Relaxed structures from a DFT study of atomic F adsorbed on Mo(321)

They can include metastable forms and reference structures, such as a clean host or a free molecule. Learned potentials proposed many of the starting structures, and made any amorphous part.

A slab (FMo66), relaxed in rev-vdW-DF2 with the first 30 atoms held:
67
Lattice="9.9571 0 0 -1.9914 11.1768 0 0 0 22.5" pbc="T T F"
Mo 0 0 6
Mo 7.966 1.863 6
Mo 5.974 3.726 6
Mo 3.983 5.588 6
Mo 1.991 7.451 6
Mo 0 9.314 6
Mo 2.987 0.532 6.841
Mo 0.996 2.395 6.841
Mo 8.961 4.258 6.841
Mo 6.97 6.121 6.841
Mo 4.978 7.983 6.841
Mo 2.987 9.846 6.841
Mo 5.974 1.065 7.683
Mo 3.983 2.927 7.683
Mo 1.991 4.79 7.683
Mo 0 6.653 7.683
Mo 7.966 8.516 7.683
Mo 5.974 10.379 7.683
Mo 8.961 1.597 8.525
Mo 6.97 3.46 8.525
Mo 4.978 5.322 8.525
Mo 2.987 7.185 8.525
Mo 0.996 9.048 8.525
Mo -0.996 10.911 8.525
Mo 3.983 0.266 9.366
Mo 1.991 2.129 9.366
Mo 0 3.992 9.366
Mo 7.966 5.854 9.366
Mo 5.974 7.717 9.366
Mo 3.983 9.58 9.366
Mo 6.992 0.793 10.218
Mo 5 2.656 10.217
Mo 3.011 4.519 10.219
Mo 1.013 6.377 10.221
Mo -0.978 8.241 10.216
Mo 6.989 10.112 10.214
Mo 0.038 1.304 11.07
Mo 8.009 3.17 11.071
Mo 6.015 5.034 11.071
Mo 4.018 6.892 11.068
Mo 2.032 8.754 11.068
Mo 0.037 10.618 11.068
Mo 3.022 1.844 11.909
Mo 1.031 3.708 11.9
Mo -0.97 5.582 11.924
Mo 6.981 7.453 11.873
Mo 5.015 9.299 11.903
Mo 3.022 11.157 11.901
Mo 7.982 0.511 12.774
Mo 5.997 2.379 12.765
Mo 4 4.244 12.777
Mo 1.997 6.096 12.785
Mo 0.001 7.968 12.758
Mo 7.987 9.811 12.774
Mo 0.964 1.091 13.479
Mo 8.937 2.963 13.479
Mo 6.941 4.83 13.454
Mo 4.974 6.685 13.473
Mo 2.954 8.548 13.476
Mo 0.961 10.391 13.472
Mo 3.97 1.561 14.218
Mo 1.959 3.44 14.23
Mo 6 8.991 14.235
Mo 3.946 10.893 14.217
Mo -0.001 5.274 14.278
Mo 7.945 7.216 14.314
F -0.854 6.37 15.86

A slab (FMo66), relaxed in rev-vdW-DF2 with the first 30 atoms held:
67
Lattice="9.9571 0 0 -1.9914 11.1768 0 0 0 22.5" pbc="T T F"
Mo 0 0 6
Mo 7.966 1.863 6
Mo 5.974 3.726 6
Mo 3.983 5.588 6
Mo 1.991 7.451 6
Mo 0 9.314 6
Mo 2.987 0.532 6.841
Mo 0.996 2.395 6.841
Mo 8.961 4.258 6.841
Mo 6.97 6.121 6.841
Mo 4.978 7.983 6.841
Mo 2.987 9.846 6.841
Mo 5.974 1.065 7.683
Mo 3.983 2.927 7.683
Mo 1.991 4.79 7.683
Mo 0 6.653 7.683
Mo 7.966 8.516 7.683
Mo 5.974 10.379 7.683
Mo 8.961 1.597 8.525
Mo 6.97 3.46 8.525
Mo 4.978 5.322 8.525
Mo 2.987 7.185 8.525
Mo 0.996 9.048 8.525
Mo -0.996 10.911 8.525
Mo 3.983 0.266 9.366
Mo 1.991 2.129 9.366
Mo 0 3.992 9.366
Mo 7.966 5.854 9.366
Mo 5.974 7.717 9.366
Mo 3.983 9.58 9.366
Mo 6.992 0.786 10.217
Mo 5.002 2.652 10.214
Mo 3.009 4.515 10.211
Mo 1.017 6.382 10.222
Mo -0.973 8.241 10.215
Mo 6.994 10.1 10.22
Mo 0.04 1.304 11.068
Mo 8.004 3.167 11.067
Mo 6.014 5.04 11.065
Mo 4.023 6.893 11.089
Mo 2.027 8.764 11.07
Mo 0.044 10.614 11.068
Mo 3.025 1.839 11.905
Mo 1.035 3.7 11.9
Mo -0.963 5.561 11.901
Mo 7.001 7.432 11.918
Mo 5.012 9.282 11.92
Mo 3.028 11.157 11.909
Mo 1.998 6.107 12.743
Mo 8 0.516 12.772
Mo 6.01 2.389 12.767
Mo 4.014 4.26 12.768
Mo 0.021 7.968 12.776
Mo 7.998 9.85 12.787
Mo 0.966 1.102 13.488
Mo 8.943 2.934 13.482
Mo 6.944 4.832 13.486
Mo 4.96 6.614 13.529
Mo 2.92 8.559 13.518
Mo 0.988 10.384 13.486
Mo 3.955 1.588 14.223
Mo 1.977 3.439 14.222
Mo -0.015 5.289 14.213
Mo 7.987 7.169 14.224
Mo 5.966 9.039 14.199
Mo 3.952 10.982 14.225
F 4.212 7.678 15.222
